Relaxed surfaces of SCs2 (P63/mmc)

Miller indices refer to the conventional cell with roughly a = 5.0 Å, c = 12.6 Å. A slab's termination, or an adsorbate's site, needn't be the most stable one. Unless it was free, the lattice is the bulk crystal's, which may come from another functional.

A (0001) slab (4 Cs and 2 S atoms), relaxed in r2SCAN+rVV10:
6
Lattice="5.0445 0 0 -2.5223 4.3687 0 0 0 25.554" pbc="T T F"
Cs 2.522 1.456 8.041
S 0 2.912 9.822
Cs 2.522 1.456 11.548
Cs 0 2.912 14.006
S 2.522 1.456 15.732
Cs 0 2.912 17.513

A (0001) slab (8 Cs and 4 S atoms), relaxed in r2SCAN+rVV10 with the first 6 atoms held:
12
Lattice="5.0445 0 0 -2.5223 4.3687 0 0 0 37.0659" pbc="T T F"
Cs 0 2.912 13.946
S 2.522 1.456 15.655
Cs 0 2.912 17.364
Cs 2.522 1.456 19.702
S 0 2.912 21.411
Cs 2.522 1.456 23.12
Cs 2.522 1.456 8.041
S 0 2.912 9.827
Cs 2.522 1.456 11.544
Cs 0 2.912 25.522
S 2.522 1.456 27.239
Cs 0 2.912 29.025
